Relaxed crystal structures

Li24CoNb7O32 (Cm), relaxed in r2SCAN:
{"group": "Cm", "cell": {"a": 11.767, "b": 11.801, "c": 8.436, "beta": 90.19}, "sites": [["Li", "2a", 0, 0, 0], ["Li", "2a", 0.2416, 0, 0.0119], ["Li", "2a", 0.4907, 0, 0.5077], ["Li", "2a", 0.7414, 0, 0.5054], ["Li", "4b", 0.1197, 0.3774, 0.297], ["Li", "4b", 0.124, 0.1208, 0.7904], ["Li", "4b", 0.2523, 0.2495, 0.523], ["Li", "4b", 0.2582, 0.2432, 0.0179], ["Li", "4b", 0.3607, 0.1299, 0.7749], ["Li", "4b", 0.3657, 0.3621, 0.2818], ["Li", "4b", 0.3741, 0.1295, 0.2802], ["Li", "4b", 0.3785, 0.3627, 0.7773], ["Li", "4b", 0.4839, 0.2401, 0.5201], ["Li", "4b", 0.4854, 0.2571, 0.0198], ["Co", "2a", 0.2565, 0, 0.5492], ["Nb", "2a", 0.4802, 0, 0.0408], ["Nb", "2a", 0.762, 0, 0.0425], ["Nb", "2a", 0.9834, 0, 0.5415], ["Nb", "4b", 0.1205, 0.3597, 0.7581], ["Nb", "4b", 0.1245, 0.1382, 0.2562], ["O", "2a", 0.0004, 0, 0.7628], ["O", "2a", 0.0074, 0, 0.2902], ["O", "2a", 0.2337, 0, 0.2677], ["O", "2a", 0.244, 0, 0.7651], ["O", "2a", 0.4965, 0, 0.2627], ["O", "2a", 0.5051, 0, 0.7856], ["O", "2a", 0.7347, 0, 0.7854], ["O", "2a", 0.7446, 0, 0.2632], ["O", "4b", 0.0032, 0.242, 0.2838], ["O", "4b", 0.1195, 0.1258, 0.0349], ["O", "4b", 0.1189, 0.3765, 0.5366], ["O", "4b", 0.121, 0.386, 0.0117], ["O", "4b", 0.1316, 0.1083, 0.5162], ["O", "4b", 0.2407, 0.256, 0.7753], ["O", "4b", 0.2432, 0.2429, 0.2783], ["O", "4b", 0.3557, 0.11, 0.5247], ["O", "4b", 0.3649, 0.3798, 0.022], ["O", "4b", 0.3777, 0.1205, 0.0219], ["O", "4b", 0.3815, 0.3784, 0.5251], ["O", "4b", 0.4993, 0.2424, 0.7733]]}

Li24FeNb7O32 (R3m), relaxed in r2SCAN:
{"group": "R3m", "cell": {"a": 11.832, "c": 14.444}, "sites": [["Li", "9b", 0.0856, 0.9144, 0], ["Li", "9b", 0.0924, 0.9076, 0.5065], ["Li", "9b", 0.1709, 0.8291, 0.1665], ["Li", "9b", 0.1736, 0.8264, 0.6663], ["Li", "18c", 0.0805, 0.4019, 0.0155], ["Li", "18c", 0.0869, 0.4146, 0.5144], ["Fe", "3a", 0, 0, 0.8521], ["Nb", "3a", 0, 0, 0.3593], ["Nb", "9b", 0.2396, 0.7604, 0.339], ["Nb", "9b", 0.2395, 0.7605, 0.8371], ["O", "3a", 0, 0, 0.1029], ["O", "3a", 0, 0, 0.6057], ["O", "9b", 0.0736, 0.9264, 0.761], ["O", "9b", 0.076, 0.924, 0.2554], ["O", "9b", 0.1714, 0.8286, 0.425], ["O", "9b", 0.1707, 0.8293, 0.9227], ["O", "9b", 0.2531, 0.7469, 0.0882], ["O", "9b", 0.2597, 0.7403, 0.5825], ["O", "18c", 0.0901, 0.4233, 0.2656], ["O", "18c", 0.0921, 0.4226, 0.7616]]}

Li24FeNb7O32 (R3m), relaxed in HSEsol:
{"group": "R3m", "cell": {"a": 11.728, "c": 14.32}, "sites": [["Li", "9b", 0.0859, 0.9141, 0], ["Li", "9b", 0.0923, 0.9077, 0.5065], ["Li", "9b", 0.1713, 0.8287, 0.1667], ["Li", "9b", 0.173, 0.827, 0.6676], ["Li", "18c", 0.0802, 0.4015, 0.0159], ["Li", "18c", 0.0863, 0.4134, 0.515], ["Fe", "3a", 0, 0, 0.8518], ["Nb", "3a", 0, 0, 0.3593], ["Nb", "9b", 0.2397, 0.7603, 0.3394], ["Nb", "9b", 0.2397, 0.7603, 0.8374], ["O", "3a", 0, 0, 0.1037], ["O", "3a", 0, 0, 0.6063], ["O", "9b", 0.0734, 0.9266, 0.7607], ["O", "9b", 0.0757, 0.9243, 0.2555], ["O", "9b", 0.1709, 0.8291, 0.9229], ["O", "9b", 0.1715, 0.8285, 0.4252], ["O", "9b", 0.2532, 0.7468, 0.0882], ["O", "9b", 0.2603, 0.7397, 0.5822], ["O", "18c", 0.0905, 0.4235, 0.266], ["O", "18c", 0.0925, 0.4228, 0.762]]}

Li24CoNb7O32 (Cm), relaxed in HSEsol:
{"group": "Cm", "cell": {"a": 11.711, "b": 11.728, "c": 8.278, "beta": 90.23}, "sites": [["Li", "2a", 0, 0, 0], ["Li", "2a", 0.2416, 0, 0.001], ["Li", "2a", 0.4848, 0, 0.5058], ["Li", "2a", 0.7391, 0, 0.5013], ["Li", "4b", 0.1178, 0.38, 0.2917], ["Li", "4b", 0.1201, 0.1225, 0.7796], ["Li", "4b", 0.2536, 0.2473, 0.5199], ["Li", "4b", 0.2563, 0.2406, 0.0148], ["Li", "4b", 0.3597, 0.1298, 0.76], ["Li", "4b", 0.3612, 0.3609, 0.2763], ["Li", "4b", 0.3728, 0.128, 0.2812], ["Li", "4b", 0.3769, 0.3616, 0.7734], ["Li", "4b", 0.4814, 0.2393, 0.5173], ["Li", "4b", 0.4817, 0.2564, 0.0154], ["Co", "2a", 0.25, 0, 0.5306], ["Nb", "2a", 0.4782, 0, 0.0343], ["Nb", "2a", 0.7604, 0, 0.0368], ["Nb", "2a", 0.9801, 0, 0.5367], ["Nb", "4b", 0.1191, 0.3596, 0.7536], ["Nb", "4b", 0.1203, 0.141, 0.2573], ["O", "2a", 0.0074, 0, 0.2837], ["O", "2a", 0.2349, 0, 0.2956], ["O", "2a", 0.2414, 0, 0.7351], ["O", "2a", 0.4954, 0, 0.2572], ["O", "2a", 0.505, 0, 0.7805], ["O", "2a", 0.7325, 0, 0.7809], ["O", "2a", 0.7427, 0, 0.2592], ["O", "2a", 0.9984, 0, 0.7594], ["O", "4b", 0.0004, 0.2434, 0.276], ["O", "4b", 0.1175, 0.3765, 0.5313], ["O", "4b", 0.1189, 0.3865, 0.0081], ["O", "4b", 0.1222, 0.1211, 0.0343], ["O", "4b", 0.1249, 0.1112, 0.5114], ["O", "4b", 0.2385, 0.2558, 0.7712], ["O", "4b", 0.2406, 0.2426, 0.2734], ["O", "4b", 0.3552, 0.1092, 0.5193], ["O", "4b", 0.3627, 0.3798, 0.0185], ["O", "4b", 0.374, 0.1186, 0.0153], ["O", "4b", 0.3791, 0.3786, 0.5199], ["O", "4b", 0.4983, 0.2424, 0.7695]]}

Li24CrNb7O32 (Cm), relaxed in r2SCAN:
{"group": "Cm", "cell": {"a": 11.8, "b": 11.824, "c": 8.38, "beta": 90.28}, "sites": [["Li", "2a", 0, 0, 0], ["Li", "2a", 0.2414, 0, 0.0144], ["Li", "2a", 0.4884, 0, 0.5019], ["Li", "2a", 0.7409, 0, 0.4999], ["Li", "4b", 0.1176, 0.1238, 0.7855], ["Li", "4b", 0.1187, 0.3787, 0.2895], ["Li", "4b", 0.2533, 0.2492, 0.5168], ["Li", "4b", 0.2562, 0.2421, 0.0143], ["Li", "4b", 0.3627, 0.1349, 0.7667], ["Li", "4b", 0.3636, 0.3619, 0.2753], ["Li", "4b", 0.3733, 0.1292, 0.2768], ["Li", "4b", 0.3773, 0.3635, 0.7718], ["Li", "4b", 0.4815, 0.2398, 0.5132], ["Li", "4b", 0.4837, 0.2568, 0.0165], ["Cr", "2a", 0.2561, 0, 0.5434], ["Nb", "2a", 0.4791, 0, 0.0334], ["Nb", "2a", 0.7611, 0, 0.0362], ["Nb", "2a", 0.9817, 0, 0.5347], ["Nb", "4b", 0.1198, 0.3597, 0.7515], ["Nb", "4b", 0.1222, 0.1398, 0.2554], ["O", "2a", 0.0058, 0, 0.2819], ["O", "2a", 0.2342, 0, 0.2807], ["O", "2a", 0.2425, 0, 0.742], ["O", "2a", 0.4958, 0, 0.256], ["O", "2a", 0.5045, 0, 0.7784], ["O", "2a", 0.7335, 0, 0.779], ["O", "2a", 0.7433, 0, 0.2578], ["O", "2a", 0.9998, 0, 0.758], ["O", "4b", 0.0011, 0.2431, 0.2743], ["O", "4b", 0.1182, 0.3767, 0.5298], ["O", "4b", 0.1196, 0.3862, 0.0064], ["O", "4b", 0.121, 0.1229, 0.0316], ["O", "4b", 0.1262, 0.1109, 0.5086], ["O", "4b", 0.2392, 0.2554, 0.7697], ["O", "4b", 0.2416, 0.2434, 0.2718], ["O", "4b", 0.3556, 0.1105, 0.5171], ["O", "4b", 0.3634, 0.3797, 0.0166], ["O", "4b", 0.3751, 0.1193, 0.0141], ["O", "4b", 0.3793, 0.3789, 0.5189], ["O", "4b", 0.4987, 0.2426, 0.7684]]}

Li24Nb7MoO32 (Cm), relaxed in r2SCAN:
{"group": "Cm", "cell": {"a": 11.878, "b": 11.869, "c": 8.377, "beta": 90.07}, "sites": [["Li", "2a", 0, 0, 0], ["Li", "2a", 0.2419, 0, 0.0001], ["Li", "2a", 0.4935, 0, 0.5014], ["Li", "2a", 0.7417, 0, 0.4982], ["Li", "4b", 0.1175, 0.1235, 0.7858], ["Li", "4b", 0.1202, 0.3801, 0.2868], ["Li", "4b", 0.2574, 0.2417, 0.0129], ["Li", "4b", 0.2581, 0.2536, 0.5139], ["Li", "4b", 0.3628, 0.3624, 0.2713], ["Li", "4b", 0.3656, 0.1376, 0.766], ["Li", "4b", 0.3779, 0.1335, 0.2746], ["Li", "4b", 0.3782, 0.3639, 0.771], ["Li", "4b", 0.4841, 0.2407, 0.5127], ["Li", "4b", 0.484, 0.2566, 0.0134], ["Nb", "2a", 0.4801, 0, 0.0313], ["Nb", "2a", 0.7615, 0, 0.0332], ["Nb", "2a", 0.9802, 0, 0.5323], ["Nb", "4b", 0.1206, 0.1416, 0.2529], ["Nb", "4b", 0.1216, 0.3595, 0.7504], ["Mo", "2a", 0.2569, 0, 0.5348], ["O", "2a", 0.0081, 0, 0.279], ["O", "2a", 0.2345, 0, 0.2858], ["O", "2a", 0.2406, 0, 0.7493], ["O", "2a", 0.4975, 0, 0.2538], ["O", "2a", 0.5076, 0, 0.7775], ["O", "2a", 0.7347, 0, 0.778], ["O", "2a", 0.7439, 0, 0.2555], ["O", "2a", 0.9983, 0, 0.7553], ["O", "4b", 0.0009, 0.2437, 0.2686], ["O", "4b", 0.0014, 0.257, 0.7687], ["O", "4b", 0.1207, 0.1158, 0.5059], ["O", "4b", 0.1215, 0.377, 0.5287], ["O", "4b", 0.1209, 0.3866, 0.0053], ["O", "4b", 0.1217, 0.1223, 0.0301], ["O", "4b", 0.2414, 0.2426, 0.269], ["O", "4b", 0.2409, 0.2565, 0.7687], ["O", "4b", 0.3638, 0.3801, 0.0154], ["O", "4b", 0.3655, 0.1173, 0.5153], ["O", "4b", 0.377, 0.1192, 0.0128], ["O", "4b", 0.3784, 0.3799, 0.5152]]}

Li24TiNb7O32 (Cm), relaxed in r2SCAN:
{"group": "Cm", "cell": {"a": 11.822, "b": 11.899, "c": 8.377, "beta": 90.11}, "sites": [["Li", "2a", 0, 0, 0], ["Li", "2a", 0.2372, 0, 0.0045], ["Li", "2a", 0.4909, 0, 0.5055], ["Li", "2a", 0.7411, 0, 0.5017], ["Li", "4b", 0.1176, 0.3805, 0.2891], ["Li", "4b", 0.1189, 0.1266, 0.7863], ["Li", "4b", 0.2545, 0.2422, 0.0147], ["Li", "4b", 0.2537, 0.2516, 0.5168], ["Li", "4b", 0.3602, 0.1393, 0.7648], ["Li", "4b", 0.3604, 0.3632, 0.2745], ["Li", "4b", 0.3754, 0.1347, 0.2744], ["Li", "4b", 0.376, 0.3629, 0.7721], ["Li", "4b", 0.4806, 0.2415, 0.5152], ["Li", "4b", 0.4821, 0.2571, 0.0147], ["Ti", "2a", 0.2605, 0, 0.5146], ["Nb", "2a", 0.4766, 0, 0.0327], ["Nb", "2a", 0.7595, 0, 0.0347], ["Nb", "2a", 0.9814, 0, 0.5334], ["Nb", "4b", 0.1183, 0.1421, 0.2557], ["Nb", "4b", 0.1183, 0.3602, 0.7519], ["O", "2a", 0.0052, 0, 0.2804], ["O", "2a", 0.0047, 0, 0.7575], ["O", "2a", 0.2343, 0, 0.2796], ["O", "2a", 0.2361, 0, 0.7522], ["O", "2a", 0.4942, 0, 0.2552], ["O", "2a", 0.5039, 0, 0.7782], ["O", "2a", 0.7325, 0, 0.7791], ["O", "2a", 0.7419, 0, 0.2572], ["O", "4b", 0.118, 0.3773, 0.5301], ["O", "4b", 0.118, 0.3871, 0.0064], ["O", "4b", 0.1194, 0.1139, 0.5047], ["O", "4b", 0.1186, 0.1234, 0.0323], ["O", "4b", 0.2383, 0.2576, 0.7702], ["O", "4b", 0.2392, 0.2434, 0.2709], ["O", "4b", 0.3597, 0.1167, 0.5196], ["O", "4b", 0.3617, 0.3803, 0.0159], ["O", "4b", 0.3739, 0.1195, 0.0132], ["O", "4b", 0.3771, 0.3808, 0.5194], ["O", "4b", 0.4978, 0.2559, 0.2707], ["O", "4b", 0.4985, 0.2428, 0.7698]]}

Li24Nb7VO32 (R3m), relaxed in r2SCAN:
{"group": "R3m", "cell": {"a": 11.845, "c": 14.446}, "sites": [["Li", "9b", 0.0895, 0.9105, 0], ["Li", "9b", 0.0915, 0.9085, 0.5037], ["Li", "9b", 0.17, 0.83, 0.6649], ["Li", "9b", 0.1718, 0.8282, 0.1644], ["Li", "18c", 0.0802, 0.4036, 0.0118], ["Li", "18c", 0.083, 0.4089, 0.5104], ["Nb", "3a", 0, 0, 0.3557], ["Nb", "9b", 0.2402, 0.7598, 0.3361], ["Nb", "9b", 0.2396, 0.7604, 0.8335], ["V", "3a", 0, 0, 0.857], ["O", "3a", 0, 0, 0.0989], ["O", "3a", 0, 0, 0.6002], ["O", "9b", 0.0747, 0.9253, 0.7543], ["O", "9b", 0.0758, 0.9242, 0.2516], ["O", "9b", 0.1713, 0.8287, 0.4215], ["O", "9b", 0.1707, 0.8293, 0.919], ["O", "9b", 0.2531, 0.7469, 0.0841], ["O", "9b", 0.2585, 0.7415, 0.5791], ["O", "18c", 0.0908, 0.4228, 0.2613], ["O", "18c", 0.092, 0.4229, 0.7583]]}
